Relaxed structures: amorphous SiO2/HfO2 with an oxide layer of 75% Dy and 25% Mg

Each slab has the added oxide between SiO2 below and HfO2 above. Learned potentials melted, quenched and relaxed it. DFT then relaxed only its middle, for up to 12 steps.

A slab (Dy6Hf24Mg2O107Si24), relaxed in r2SCAN:
163
Lattice="10.5 0 0 0 10.5 0 0 0 29" pbc="T T F"
O 5.556 5.339 5.271
O 2.915 6.08 5.298
O 3.831 10.454 5.31
O 4.749 7.971 5.391
O 6.627 9.704 5.414
O 1.243 9.675 5.545
O 7.293 3.114 5.823
Si 4.431 6.442 5.776
O 9.223 9.119 5.813
Si 5.069 9.499 5.85
O 1.045 4.351 5.932
O 0.517 7.113 5.93
Si 2.395 0.167 6.108
O 1.891 1.73 6.163
O 9.864 2.401 6.234
Si 1.555 5.878 6.187
Si 6.113 4.17 6.269
Si 0.204 8.68 6.322
Si 7.862 9.688 6.491
Si 0.844 2.901 6.668
O 4.822 3.277 6.742
Si 8.362 2.306 6.8
O 8.015 0.734 6.979
O 4.457 6.346 7.39
O 5.171 9.845 7.449
O 6.718 4.893 7.608
O 2.683 10.059 7.595
O 7.599 8.615 7.706
O 1.917 5.953 7.768
O 0.293 8.938 7.928
Si 4.509 2.993 8.321
O 8.348 3.036 8.271
O 0.941 3.118 8.281
Si 4.021 10.445 8.431
O 3.85 1.557 8.52
Si 3.371 5.82 8.453
O 10.336 0.838 8.939
Si 7.117 3.914 8.852
O 3.652 4.265 8.871
O 5.887 2.925 9.183
Si 7.648 8.773 9.3
Si 10.497 9.757 9.251
Si 0.569 2.164 9.57
O 3.399 6.733 9.755
O 9.069 9.214 9.824
O 4.05 9.886 9.901
O 7.576 4.872 10.05
O 6.513 8.641 10.302
O 1.113 9.495 10.373
O 1.77 1.514 10.5
O 10.133 2.915 10.63
Si 3.698 6.595 11.347
Si 1.506 0.184 11.42
Si 4.215 9.64 11.474
Si 7.846 5.178 11.649
O 4.618 5.381 11.738
O 4.354 8.048 11.752
O 9.48 5.041 11.914
Si 10.325 3.669 12.065
O 2.256 6.552 12.122
O 7.718 6.726 12.081
O 1.403 4.04 12.243
O 2.842 10.217 12.229
O 5.333 10.375 12.322
O 0.317 0.382 12.451
O 7.075 4.118 12.535
Dy 6.643 8.508 12.734
Si 1.869 5.34 13.125
O 8.688 9.371 13.094
Dy 5.111 3.817 13.227
O 9.81 2.84 13.323
Si 10.007 10.116 13.657
Dy 9.315 7.176 13.9
O 3.141 4.949 14.057
O 0.62 5.742 14.064
O 4.609 1.884 14.244
O 0.368 8.856 14.235
O 5.058 8.723 14.311
Hf 4.183 0.007 14.448
O 7.653 2.022 14.733
Si 9.221 2.255 14.734
O 7.347 7.586 14.717
O 9.886 0.733 14.831
O 5.44 4.214 15.366
O 9.651 3.282 15.925
O 2.797 10.121 15.92
Hf 3.859 5.217 15.995
O 5.406 0.01 16.083
Dy 6.083 2.233 16.091
Dy 0.575 4.972 16.135
O 9.842 6.938 16.076
Hf 6.109 8.424 16.05
Dy 1.186 8.492 16.245
O 2.265 6.635 16.499
O 4.933 6.867 16.516
O 2.476 3.806 16.635
O 7.807 8.847 17.176
Hf 3.71 10.456 17.795
O 4.676 1.773 17.852
Mg 8.923 3.216 17.941
Hf 8.9 7.238 17.937
O 9.768 5.179 18.02
O 10.273 8.746 18.017
O 4.993 8.807 17.98
O 9.847 1.501 18.096
O 7.118 2.533 18.131
O 4.074 5.093 18.105
Mg 8.837 10.34 18.307
Hf 3.694 7.074 18.362
O 2.413 8.908 18.364
Hf 3.347 3.242 18.49
O 2.295 1.246 18.614
O 7.333 7.22 19.143
O 1.864 6.625 19.356
O 1.706 3.625 19.502
O 7.264 10.457 19.519
Hf 5.991 1.65 19.569
Hf 0.573 1.73 19.564
Hf 0.44 5.163 19.697
Hf 0.891 8.517 19.687
Hf 6.175 8.716 19.662
O 4.671 0.011 19.925
O 9.932 7.049 19.992
O 4.634 3.15 20.064
O 9.793 3.413 20.071
O 4.607 7.277 20.074
O 10.354 10.337 20.087
O 0.641 1.692 21.729
O 5.891 1.692 21.727
O 0.642 5.192 21.731
O 5.892 5.194 21.729
O 0.645 8.687 21.734
O 5.893 8.69 21.73
O 3.364 1.7 21.923
O 8.614 1.691 21.921
O 3.363 5.203 21.925
O 8.615 5.195 21.925
O 3.364 8.697 21.924
O 8.616 8.692 21.924
Hf 9.729 3.443 22.212
Hf 4.479 3.451 22.211
Hf 4.482 6.949 22.213
Hf 9.733 6.944 22.216
Hf 4.48 10.448 22.21
Hf 9.73 10.443 22.212
Hf 1.894 1.698 23.313
Hf 7.142 1.691 23.311
Hf 1.894 5.199 23.317
Hf 7.145 5.193 23.314
Hf 1.897 8.696 23.318
Hf 7.145 8.692 23.314
O 0.598 3.449 23.687
O 3.041 3.45 23.737
O 5.848 3.447 23.685
O 8.289 3.441 23.735
O 0.603 6.943 23.692
O 5.852 6.944 23.687
O 8.294 6.944 23.742
O 3.046 6.951 23.744
O 0.599 10.448 23.686
O 3.04 10.45 23.735
O 5.847 10.446 23.685
O 8.29 10.442 23.736

A slab (Dy6Hf24Mg2O107Si24), relaxed in r2SCAN:
163
Lattice="10.5 0 0 0 10.5 0 0 0 29" pbc="T T F"
O 7.792 6.409 5.308
O 9.318 0.576 5.421
O 5.131 6.697 5.416
O 0.735 9.336 5.445
O 4.4 3.028 5.498
O 6.5 4.325 5.46
O 9.634 3.344 5.591
O 7.236 1.981 5.746
O 1.735 3.892 5.683
O 2.828 7.731 5.705
O 10.344 5.91 5.799
Si 6.416 5.857 5.882
Si 8.843 1.992 6.081
Si 5.953 2.95 6.062
O 9.013 8.357 6.061
Si 0.259 4.372 6.202
Si 9.833 9.723 6.157
Si 9.035 6.769 6.263
Si 2.049 9.017 6.302
Si 3.193 3.701 6.411
O 2.794 10.474 6.41
Si 3.943 6.858 6.518
O 3.531 5.275 6.892
O 3.059 2.506 7.533
O 6.294 5.914 7.511
O 9.304 1.963 7.65
O 5.747 2.725 7.651
Si 2.815 0.906 7.763
O 0.318 4.396 7.829
O 8.743 6.346 7.836
O 4.352 7.884 7.754
O 1.593 8.544 7.785
O 9.842 10.011 7.757
Si 10.226 0.905 8.484
O 1.346 0.961 8.453
O 3.918 0.04 8.648
Si 7.461 5.685 8.613
O 7.516 4.09 8.93
Si 4.252 8.959 8.98
Si 6.416 2.889 9.188
O 1.477 6.362 9.223
Si 0.665 4.962 9.287
Si 1.584 7.978 9.297
O 6.866 1.461 9.698
O 5.712 8.877 9.668
O 9.635 0.536 9.944
O 3.034 8.406 9.936
O 7.036 6.481 10.017
O 1.503 3.789 10.07
O 0.364 8.678 10.069
O 9.855 5.192 10.241
O 8.225 8.785 10.547
O 5.832 3.563 10.623
Si 6.781 8.064 10.561
Si 9.651 9.559 10.646
Mg 6.473 1.818 11.54
Si 1.312 3.185 11.56
O 0.229 1.993 11.706
Mg 6.725 5.012 11.663
Si 10.022 5.566 11.834
O 6.121 7.883 12.015
O 2.764 2.808 12.137
O 0.266 6.932 12.08
O 9.929 9.998 12.209
O 0.53 4.347 12.471
O 8.551 5.465 12.504
Si 9.683 1.087 12.588
O 8.092 1.396 12.68
O 5.213 1.714 13.004
Si 3.754 2.31 13.382
O 6.371 4.769 13.642
Hf 4.926 8.063 13.649
O 4.196 6.206 13.735
O 3.024 8.671 13.813
Dy 1.009 7.721 13.878
O 10.275 1.337 14.103
O 2.864 1.32 14.242
O 3.951 3.657 14.294
Si 4.936 4.945 14.43
Hf 7.993 5.909 14.595
Dy 6.777 0.808 14.68
O 9.304 7.48 14.697
O 5.273 9.802 14.735
Dy 0.636 3.719 14.78
O 1.355 5.813 14.854
O 6.408 7.323 14.852
O 9.122 4.322 15.223
O 0.862 9.534 15.305
Si 10.411 0.352 15.441
Dy 3.161 10.166 15.486
O 8.888 10.285 15.717
O 5.221 5.174 16.026
O 6.046 1.962 16.227
O 0.726 1.398 16.379
O 7.907 6.306 16.63
O 3.847 7.688 16.596
Hf 9.002 8.23 16.558
Dy 2.176 6.034 16.811
Hf 5.697 7.017 16.817
O 0.921 4.061 16.912
O 3.407 1.454 17.264
O 10.454 6.86 17.293
O 7.093 8.686 17.427
Dy 9.174 4.428 17.502
Hf 5.163 2.682 17.783
O 3.442 4.086 17.818
Hf 1.71 2.438 17.904
O 10.031 9.259 18.136
O 7.051 3.784 18.15
O 10.152 2.251 18.596
O 5.568 6.317 18.737
O 1.753 6.027 19.039
O 5.201 1.157 19.146
O 1.807 0.633 19.226
Hf 10.178 0.447 19.328
O 8.779 5.598 19.324
Hf 0.024 7.331 19.261
Hf 7.067 9.419 19.288
O 8.207 0.455 19.499
Hf 3.219 4.839 19.643
Hf 6.827 5.127 19.594
Hf 3.665 0.132 19.764
O 1.947 3.307 19.849
O 5.096 3.827 19.914
O 8.543 8.196 19.905
O 1.487 8.458 19.925
O 5.081 9.084 19.859
O 3.388 1.585 21.467
O 6.888 1.585 21.469
O 10.39 1.584 21.468
O 3.391 6.836 21.459
O 6.892 6.836 21.461
O 10.39 6.835 21.459
O 3.387 4.111 21.654
O 6.889 4.112 21.657
O 10.39 4.111 21.657
O 3.395 9.364 21.656
O 6.893 9.365 21.654
O 10.39 9.363 21.657
Hf 1.638 2.993 21.95
Hf 5.138 2.996 21.947
Hf 8.639 2.996 21.948
Hf 1.642 8.248 21.94
Hf 5.143 8.248 21.94
Hf 8.64 8.247 21.943
Hf 3.389 5.584 23.043
Hf 6.89 5.584 23.045
Hf 10.391 5.583 23.045
Hf 3.393 0.331 23.05
Hf 6.892 0.332 23.051
Hf 10.391 0.331 23.051
O 1.638 1.624 23.425
O 5.135 1.628 23.423
O 8.642 1.626 23.423
O 1.639 6.876 23.412
O 5.14 6.879 23.415
O 8.643 6.877 23.417
O 1.641 4.434 23.474
O 5.138 4.438 23.469
O 8.639 4.436 23.472
O 1.643 9.682 23.47
O 5.145 9.684 23.472
O 8.639 9.683 23.475

A slab (Dy6Hf24Mg2O107Si24), relaxed in r2SCAN:
163
Lattice="10.5 0 0 0 10.5 0 0 0 29" pbc="T T F"
O 3.676 7.601 5.272
O 3.082 10.198 5.406
O 5.307 5.463 5.487
O 2.122 2.226 5.569
O 2.661 4.949 5.563
O 0.123 4.007 5.764
O 5.762 9.239 5.779
Si 3.829 6.07 5.869
O 0.396 0.261 5.997
O 7.866 4.524 6.021
O 7.292 7.121 6.013
Si 4.127 9.036 5.951
Si 1.979 0.696 6.145
O 8.884 2.026 6.122
Si 1.704 3.715 6.125
O 8.358 9.813 6.076
Si 9.169 3.607 6.446
Si 6.698 5.622 6.368
Si 7.172 8.71 6.445
Si 9.377 0.523 6.574
O 3.804 6.419 7.452
O 4.008 9.13 7.568
O 2.336 0.606 7.74
O 1.901 3.538 7.728
O 6.119 5.39 7.92
O 9.402 3.874 8.031
O 7.287 8.563 8.079
O 9.405 0.626 8.201
O 8.967 6.445 8.315
Si 4.685 5.792 8.643
Si 3.455 10.267 8.563
Si 9.754 5.168 8.936
O 0.86 5.498 8.989
Si 8.414 7.812 8.989
O 4.608 0.813 9.086
Si 2.054 4.32 9.129
O 3.657 4.673 9.247
O 9.62 8.824 9.217
Si 9.684 10.397 9.607
O 4.678 7.013 9.7
O 3.027 9.636 9.973
O 0.643 10.315 10.301
O 7.804 7.539 10.447
O 1.732 3.477 10.491
O 9.385 4.895 10.48
O 8.686 0.652 10.609
O 6.32 1.993 10.649
Si 4.963 1.109 10.65
O 1.97 7.669 10.795
Si 3.601 7.256 10.873
Si 1.755 9.329 10.929
O 3.713 1.901 11.374
O 5.391 10.249 11.419
Si 7.663 1.576 11.48
Si 2.337 2.666 11.816
O 3.457 5.857 11.762
O 8.233 3.014 11.9
Si 8.711 4.545 11.929
Si 8.055 7.325 12.047
O 4.375 8.034 12.072
O 7.622 5.725 12.215
O 1.235 1.596 12.363
O 1.848 9.624 12.504
O 9.558 7.474 12.647
O 7.334 0.674 12.779
Dy 1.206 5.698 12.764
O 7.162 8.519 12.779
Si 6.249 9.923 12.791
O 2.433 3.74 13.028
O 9.829 4.586 13.092
Si 4.122 6.755 13.079
Si 1.271 0.35 13.438
O 2.686 7.062 13.777
O 5.339 6.196 13.852
O 5.342 10.059 14.078
O 10.391 10.444 14.184
O 2.22 0.776 14.712
Dy 9.244 8.414 14.801
O 1.094 5.322 14.96
Dy 2.449 3.445 15.305
O 8.216 6.486 15.269
Dy 9.403 4.756 15.357
Dy 4.182 10.492 15.747
Dy 6.113 5.771 15.795
Hf 2.432 6.77 15.768
O 3.712 5.208 15.871
Mg 0.393 0.733 15.957
O 7.476 3.899 15.996
O 0.634 7.94 15.971
O 3.789 8.289 16.037
O 7.785 9.234 16.106
O 0.484 2.717 16.234
O 3.897 2.196 16.417
O 10.141 10.231 17.5
O 5.857 7.226 17.636
O 5.451 9.838 17.697
O 5.754 4.66 17.821
O 9.443 4.786 17.759
O 2.329 7.038 17.816
O 2.404 9.751 17.757
Hf 7.519 3.453 17.949
O 2.277 4.104 17.945
Hf 7.339 8.675 17.857
O 9.204 7.682 18.025
Hf 0.607 8.386 17.974
Hf 4.31 3.144 18.128
Hf 4.068 8.366 18.111
Hf 0.374 3.287 18.211
O 6.138 2.143 18.384
O 9.027 2.2 18.44
Hf 9.536 0.453 19.279
O 0.851 1.659 19.261
O 3.817 1.663 19.319
Mg 5.628 0.501 19.397
Hf 2.327 5.663 19.397
Hf 5.836 5.923 19.439
Hf 9.244 6.09 19.408
O 7.696 10.035 19.429
Hf 2.392 0.351 19.453
O 0.606 6.929 19.52
O 4.07 6.911 19.573
O 7.456 7.103 19.657
O 7.594 4.511 19.759
O 0.58 9.614 19.841
O 4.089 4.415 19.853
O 0.546 4.454 19.886
O 4.008 9.564 19.872
O 2.324 0.328 21.497
O 5.824 0.331 21.491
O 9.315 0.33 21.493
O 2.326 5.58 21.501
O 5.828 5.583 21.503
O 9.317 5.581 21.505
O 2.329 3.051 21.69
O 5.825 3.054 21.695
O 9.323 3.055 21.693
O 2.327 8.301 21.692
O 5.83 8.301 21.696
O 9.326 8.301 21.692
Hf 0.577 4.168 21.982
Hf 4.077 4.168 21.983
Hf 7.575 4.171 21.986
Hf 0.576 9.416 21.978
Hf 4.079 9.415 21.976
Hf 7.576 9.417 21.977
Hf 2.326 1.578 23.08
Hf 5.825 1.577 23.079
Hf 9.323 1.58 23.079
Hf 2.328 6.831 23.084
Hf 5.829 6.83 23.089
Hf 9.326 6.831 23.088
O 0.569 0.283 23.449
O 4.078 0.281 23.45
O 7.571 0.284 23.451
O 0.577 2.724 23.502
O 4.074 2.723 23.509
O 7.574 2.726 23.509
O 0.578 5.534 23.456
O 4.077 5.533 23.458
O 7.574 5.534 23.467
O 0.577 7.977 23.507
O 4.077 7.976 23.507
O 7.579 7.979 23.511

A slab (Dy6Hf24Mg2O107Si24), relaxed in r2SCAN:
163
Lattice="10.5 0 0 0 10.5 0 0 0 29" pbc="T T F"
O 2.317 4.683 5.264
O 10.159 4.002 5.426
O 4.77 3.497 5.457
O 4.715 6.122 5.534
O 7.372 3.883 5.816
Si 3.841 4.795 5.856
O 1.594 2.268 6.037
Si 1.159 3.825 6.052
O 6.919 7.622 6.068
O 6.469 1.469 6.289
Si 6.066 3.047 6.34
O 2.811 0.039 6.41
Si 8.874 3.632 6.378
O 8.157 9.908 6.411
Si 5.41 7.195 6.544
O 4.389 8.449 6.612
O 8.982 2.022 6.671
O 9.612 7.793 6.824
Si 7.846 0.887 6.967
Si 8.081 8.376 6.952
Si 2.26 1.358 7.186
Si 3.17 9.232 7.303
O 3.602 4.779 7.455
O 1.856 8.238 7.47
O 1.033 4.197 7.639
O 8.996 4.578 7.7
O 5.712 3.369 7.912
Si 0.318 7.854 7.945
O 3.384 2.216 7.999
O 5.585 6.609 8.059
O 1.217 0.791 8.289
Si 4.162 3.597 8.398
O 7.567 8.204 8.511
O 7.768 0.681 8.552
Si 10.361 4.846 8.553
O 0.245 6.421 8.719
O 3.718 9.927 8.68
O 10.392 9.069 8.922
Si 6.369 7.408 9.239
Si 0.41 0.044 9.434
O 9.761 1.036 9.931
O 4.128 3.82 9.993
O 10.21 4.115 9.991
O 5.562 8.6 9.975
Si 8.163 0.863 10.1
O 6.881 6.307 10.241
Si 4.358 9.666 10.189
O 7.352 2.061 10.686
O 1.295 10.405 10.799
O 3.838 6.28 10.981
O 4.843 0.437 11.085
O 3.331 8.814 11.138
O 1.87 4.706 11.178
Si 3.477 4.736 11.249
O 8.025 10.085 11.166
Si 0.293 4.579 11.436
Dy 5.546 2.521 11.598
O 9.991 5.958 11.763
Dy 7.766 6.092 12.038
Si 3.619 7.498 12.032
O 7.336 3.989 12.267
Si 0.763 10.476 12.312
O 4.19 4.049 12.47
O 10.177 9.204 12.504
Si 8.527 9.53 12.602
O 10.241 1.183 12.652
Mg 0.403 7.349 12.689
O 0.163 3.668 12.772
O 7.817 8.101 12.89
O 2.315 7.293 12.993
O 4.921 7.609 12.971
O 1.945 10.386 13.365
Dy 5.775 9.365 13.628
Si 10.237 2.416 13.701
Si 7.519 3.732 13.831
O 7.964 10.381 13.872
O 6.129 2.883 14.107
O 8.759 2.775 14.3
O 7.733 5.255 14.417
O 0.056 6.992 14.533
O 3.561 2.229 14.588
O 0.665 1.96 14.966
Hf 2.546 0.568 15.146
Si 4.874 2.942 15.192
Dy 2.086 7.537 15.223
O 4.082 9.743 15.161
O 6.505 8.677 15.542
Hf 8.936 6.482 15.573
Mg 8.055 9.839 15.812
O 4.852 4.428 15.856
O 1.366 9.421 15.965
O 5.346 1.823 16.272
O 9.993 5.09 16.354
O 9.227 8.391 16.443
O 3.699 7.415 16.738
Hf 5.072 8.848 16.863
O 2.326 1.007 17.202
Dy 0.462 2.188 17.175
O 7.583 6.232 17.194
Hf 5.696 5.401 17.413
O 7.324 0.19 17.521
O 1.768 3.897 17.628
O 1.16 7.069 17.573
Hf 0.271 8.964 17.632
O 6.59 3.616 17.865
O 10.046 0.362 18.031
Hf 5.883 1.591 18.09
Hf 0.282 5.259 18.146
O 5.694 7.455 18.227
O 4.636 10.286 18.247
O 9.724 3.375 18.474
O 4.172 5.2 18.692
Dy 3.036 7.138 18.937
Hf 2.892 0.494 19.065
Hf 7.711 7.265 19.088
O 9.338 8.623 19.105
O 4.258 2.179 19.171
Hf 2.929 3.731 19.23
Hf 8.401 10.464 19.236
Hf 8.043 3.948 19.253
O 9.215 5.755 19.268
O 1.897 9.19 19.261
O 7.297 1.906 19.647
O 1.667 2.036 19.668
O 1.717 5.468 19.709
O 6.743 5.529 19.709
O 6.968 9.111 19.749
O 2.879 0.284 21.318
O 8.131 0.278 21.326
O 2.877 3.786 21.323
O 8.128 3.783 21.326
O 2.873 7.293 21.32
O 8.125 7.282 21.325
O 0.354 0.285 21.513
O 5.605 0.284 21.519
O 0.352 3.786 21.514
O 5.605 3.784 21.52
O 0.349 7.287 21.514
O 5.6 7.285 21.517
Hf 1.47 2.035 21.804
Hf 6.72 2.034 21.812
Hf 1.466 5.538 21.805
Hf 6.717 5.536 21.81
Hf 1.469 9.036 21.802
Hf 6.718 9.034 21.81
Hf 4.133 0.283 22.904
Hf 9.387 0.281 22.906
Hf 4.133 3.784 22.907
Hf 9.385 3.783 22.907
Hf 4.13 7.286 22.905
Hf 9.383 7.284 22.907
O 0.034 2.033 23.327
O 2.841 2.037 23.275
O 5.281 2.034 23.332
O 8.094 2.036 23.281
O 0.031 5.535 23.329
O 2.837 5.54 23.276
O 5.278 5.535 23.333
O 8.091 5.536 23.28
O 0.033 9.035 23.329
O 2.84 9.04 23.276
O 5.281 9.032 23.332
O 8.091 9.033 23.283

A slab (Dy6Hf24Mg2O107Si24), relaxed in r2SCAN:
163
Lattice="10.5 0 0 0 10.5 0 0 0 29" pbc="T T F"
O 1.498 8.148 5.228
O 9.318 9.075 5.33
O 4.139 8.991 5.358
O 3.448 6.298 5.648
O 6.758 9.815 5.598
Si 2.994 7.885 5.831
Si 0.307 8.926 6.019
O 0.81 10.486 6.123
Si 5.265 9.789 6.284
Si 8.231 9.89 6.256
O 5.073 0.924 6.458
O 8.931 0.849 6.648
O 4.364 3.748 6.689
O 0.397 2.699 6.901
Si 3.603 5.219 6.909
Si 0.012 1.104 7.011
Si 4.455 2.186 7.296
O 2.082 4.79 7.339
O 2.825 8.132 7.439
O 10.45 8.149 7.438
O 2.952 1.601 7.494
O 5.263 8.869 7.662
O 8.076 9.159 7.689
Si 1.056 3.74 8.009
O 4.382 6.175 8.017
O 8.307 6.559 8.109
Si 4.171 7.804 8.297
Si 9.045 8.014 8.267
O 0.596 0.721 8.509
O 5.297 2.321 8.695
Si 2.056 1.378 8.827
O 6.665 4.502 8.81
O 10.365 4.466 8.816
O 1.806 2.921 9.228
Si 7.499 5.796 9.367
O 3.013 0.315 9.597
Si 6.222 3.164 9.707
O 9.359 8.225 9.837
O 3.867 8.254 9.829
O 1.319 8.916 10.152
O 7.206 2.07 10.321
O 6.59 6.87 10.269
Si 2.834 9.394 10.348
Si 9.934 4.349 10.374
O 8.54 5.147 10.449
O 9.737 0.138 10.804
O 9.888 2.781 10.772
Si 10.343 9.073 10.796
O 5.381 3.834 10.954
O 1.491 1.319 11.449
O 2.817 4.119 11.54
O 0.403 5.065 11.453
Si 10.407 1.486 11.553
Dy 7.646 0.637 11.839
Si 6.622 7.513 11.806
O 7.549 8.86 11.907
O 3.074 9.779 11.925
O 4.058 1.815 11.989
Si 4.219 3.463 12.013
Si 2.794 0.861 12.335
O 10.432 8.581 12.311
Si 1.6 4.65 12.458
O 5.231 7.987 12.549
O 7.344 6.427 12.803
O 9.673 1.345 12.962
O 7.664 2.732 13.105
Mg 8.815 7.814 13.19
O 1.178 3.376 13.434
O 2.015 5.868 13.394
O 4.592 4.042 13.464
O 2.359 0.926 13.839
Dy 6.752 4.522 13.872
Dy 1.474 8.009 13.971
Si 4.954 8.358 14.146
O 7.848 0.356 14.161
Si 8.505 1.895 14.252
O 10.05 7.165 14.467
O 3.689 7.481 14.58
O 4.639 9.933 14.559
Si 0.851 3.045 14.989
O 6.266 8.05 15.066
O 9.806 2.533 15.156
Dy 3.213 5.471 15.28
O 7.489 2.351 15.609
O 8.313 5.088 15.571
O 1.728 9.468 15.597
Hf 3.067 0.525 15.665
O 5.393 5.142 15.664
Dy 6.409 0.229 15.793
O 1.005 4.466 15.776
O 1.797 2.198 16.043
O 1.608 6.949 16.111
O 4.728 1.592 16.243
Hf 10.115 6.282 16.23
Hf 6.721 6.498 16.392
O 8.465 7.543 16.632
Hf 8.499 3.386 17.131
Hf 1.648 8.574 17.463
Dy 5.247 3.323 17.581
O 3.184 4.487 17.599
O 3.089 10.179 17.575
O 7.052 4.731 17.716
O 10.035 4.777 17.736
O 7.108 9.925 17.716
O 10.425 9.916 17.824
Hf 1.242 3.562 17.925
O 10.026 2.299 18.074
O 5.946 7.019 18.081
O 0.031 7.392 18.075
O 7.224 2.208 18.21
Hf 8.774 8.719 18.242
O 2.912 7.453 18.571
O 4.861 1.854 19.13
O 1.83 1.961 19.053
Hf 6.648 0.636 19.315
Hf 0.052 0.748 19.304
Hf 3.284 5.739 19.285
Hf 3.379 0.531 19.366
Hf 6.948 5.869 19.447
Mg 10.032 5.944 19.486
O 8.366 7.335 19.565
O 1.508 4.798 19.651
O 5.076 4.856 19.756
O 1.575 9.96 19.847
O 8.627 10.296 19.781
O 8.503 4.672 19.922
O 5.063 9.93 19.863
O 3.288 0.676 21.477
O 6.808 0.678 21.483
O 10.303 0.683 21.483
O 3.305 5.929 21.481
O 6.786 5.932 21.483
O 10.305 5.933 21.478
O 3.297 3.4 21.664
O 6.793 3.405 21.67
O 10.299 3.41 21.68
O 3.301 8.652 21.672
O 6.805 8.656 21.68
O 10.303 8.656 21.67
Hf 1.551 4.523 21.961
Hf 5.043 4.525 21.965
Hf 8.546 4.521 21.963
Hf 1.552 9.773 21.963
Hf 5.051 9.767 21.962
Hf 8.555 9.774 21.969
Hf 3.295 1.936 23.059
Hf 6.796 1.939 23.061
Hf 10.3 1.937 23.067
Hf 3.3 7.185 23.065
Hf 6.8 7.185 23.067
Hf 10.303 7.189 23.061
O 1.547 0.645 23.439
O 5.046 0.645 23.425
O 8.553 0.647 23.44
O 1.553 5.896 23.433
O 5.046 5.893 23.443
O 8.548 5.896 23.429
O 1.553 3.087 23.489
O 5.043 3.086 23.489
O 8.542 3.086 23.489
O 1.55 8.338 23.491
O 5.05 8.335 23.492
O 8.556 8.335 23.492

A slab (Dy6Hf24Mg2O107Si24), relaxed in r2SCAN:
163
Lattice="10.5 0 0 0 10.5 0 0 0 29" pbc="T T F"
O 9.98 6.447 5.228
O 8.835 9.25 5.249
O 1.002 4.284 5.574
O 8.344 1.584 5.655
Si 9.176 7.733 5.866
O 4.013 0.08 6.029
O 3.7 4.014 5.991
O 8.813 4.104 5.969
O 5.351 8.254 6.022
O 2.123 1.965 6.095
Si 10.143 5.045 6.068
O 7.734 7.048 6.059
Si 8.335 0.041 6.177
O 6.27 3.27 6.24
Si 2.203 3.553 6.4
Si 7.845 2.907 6.491
O 1.362 9.98 6.453
O 6.756 10.362 6.517
O 5.545 5.747 6.61
Si 5.262 9.753 6.646
Si 2.582 0.539 6.682
Si 6.294 7.138 6.739
Si 5.084 4.227 6.808
O 10.095 8.07 7.163
O 9.394 0.018 7.433
Si 0.196 9.522 7.518
O 10.331 5.324 7.671
O 1.98 3.914 7.988
O 7.871 2.614 8.105
O 4.989 9.603 8.233
O 2.798 0.661 8.281
O 6.611 7.559 8.287
O 4.756 4.007 8.377
Si 0.583 4.335 8.717
O 10.26 2.956 8.89
O 0.914 9.46 8.967
Si 8.743 2.773 9.495
Si 2.182 10.305 9.535
Si 6.606 7.127 9.802
Si 4.714 9.274 9.799
Si 5.248 4.4 9.864
O 6.366 5.558 9.892
O 3.102 9.014 9.996
O 0.669 5.119 10.124
O 8.716 4.154 10.379
O 8.013 7.596 10.427
O 5.371 7.935 10.436
O 8.489 1.626 10.65
O 5.832 3.128 10.589
O 3.889 4.937 10.649
O 5.041 10.478 10.76
O 2.166 0.708 10.871
Si 9.979 4.801 11.186
Dy 4.446 1.831 11.485
Si 8.643 7.438 11.893
O 9.352 6.006 12.012
Si 8.091 1.571 12.258
O 0.223 3.912 12.329
Si 3.782 5.116 12.251
O 9.617 8.512 12.483
O 6.559 1.239 12.605
O 5.158 5.903 12.737
Dy 2.503 9.83 12.654
O 3.652 3.611 12.875
O 2.671 6.061 12.936
O 8.466 2.954 13.043
O 7.347 7.47 12.977
O 9.091 0.527 13.107
O 3.678 1.011 13.452
Si 9.895 3.432 13.627
Si 6.341 6.402 13.701
O 0.898 10.051 14.095
O 7.186 5.132 14.179
O 3.487 8.694 14.233
Si 10.245 0.677 14.3
O 0.262 2.203 14.255
Dy 5.59 0.541 14.464
Dy 8.877 8.73 14.51
Hf 3.477 6.675 14.667
Hf 3.384 2.953 14.824
O 9.66 4.476 14.821
O 5.609 7.144 14.962
Si 8.351 5.315 15.321
O 6.99 9.523 15.288
O 5.177 2.428 15.44
O 4.188 4.867 15.358
O 8.803 6.846 15.45
O 9.493 0.186 15.652
O 1.887 6.993 15.75
O 2.29 1.246 15.907
O 1.913 3.877 15.946
Dy 2.472 9.495 16.156
O 4.631 10.303 16.368
Mg 5.738 4.115 16.529
Hf 5.829 8.484 16.595
O 7.674 4.76 16.669
Hf 1.383 5.596 17.141
Hf 1.598 2.41 17.337
O 3.974 7.958 17.265
Dy 8.52 0.616 17.672
O 7.027 7.372 17.741
O 6.778 2.05 17.753
O 3.63 2.508 17.811
O 0.257 4.058 17.771
O 10.358 6.705 17.901
O 10.4 1.589 18.028
Hf 4.97 0.921 18.07
Mg 8.48 5.977 18.128
O 1.46 9.084 18.078
O 6.449 9.9 18.191
O 2.725 5.216 18.504
O 5.457 4.404 18.652
O 8.96 9.478 18.948
O 3.784 10.233 19.068
Hf 0.049 8.202 19.201
Hf 3.418 8.329 19.237
O 8.567 4.416 19.332
Hf 10.145 3.125 19.424
Hf 6.939 3.261 19.386
Hf 3.654 3.728 19.423
Hf 7.15 8.429 19.439
O 1.742 2.683 19.616
O 8.562 1.885 19.863
O 5.184 2.096 19.912
O 8.672 7.163 19.913
O 5.226 7.605 19.881
O 1.76 7.362 19.968
O 3.442 3.276 21.522
O 6.947 3.28 21.524
O 10.444 3.277 21.518
O 3.458 8.53 21.529
O 6.953 8.531 21.534
O 10.449 8.527 21.531
O 3.449 0.754 21.719
O 6.949 0.757 21.725
O 10.449 0.753 21.713
O 3.449 6.006 21.716
O 6.948 6.007 21.724
O 10.449 6.006 21.717
Hf 1.698 1.871 22.003
Hf 5.198 1.872 22.01
Hf 8.7 1.872 22.006
Hf 1.699 7.122 22.012
Hf 5.2 7.123 22.016
Hf 8.7 7.125 22.017
Hf 3.445 4.536 23.103
Hf 6.947 4.537 23.108
Hf 10.446 4.535 23.101
Hf 3.45 9.788 23.111
Hf 6.95 9.789 23.115
Hf 10.451 9.79 23.109
O 1.697 0.44 23.534
O 5.197 0.439 23.539
O 8.704 0.44 23.536
O 1.695 3.246 23.472
O 5.196 3.246 23.477
O 8.698 3.248 23.475
O 1.697 5.686 23.532
O 5.194 5.686 23.539
O 8.7 5.687 23.537
O 1.702 8.497 23.48
O 5.201 8.499 23.485
O 8.701 8.498 23.488
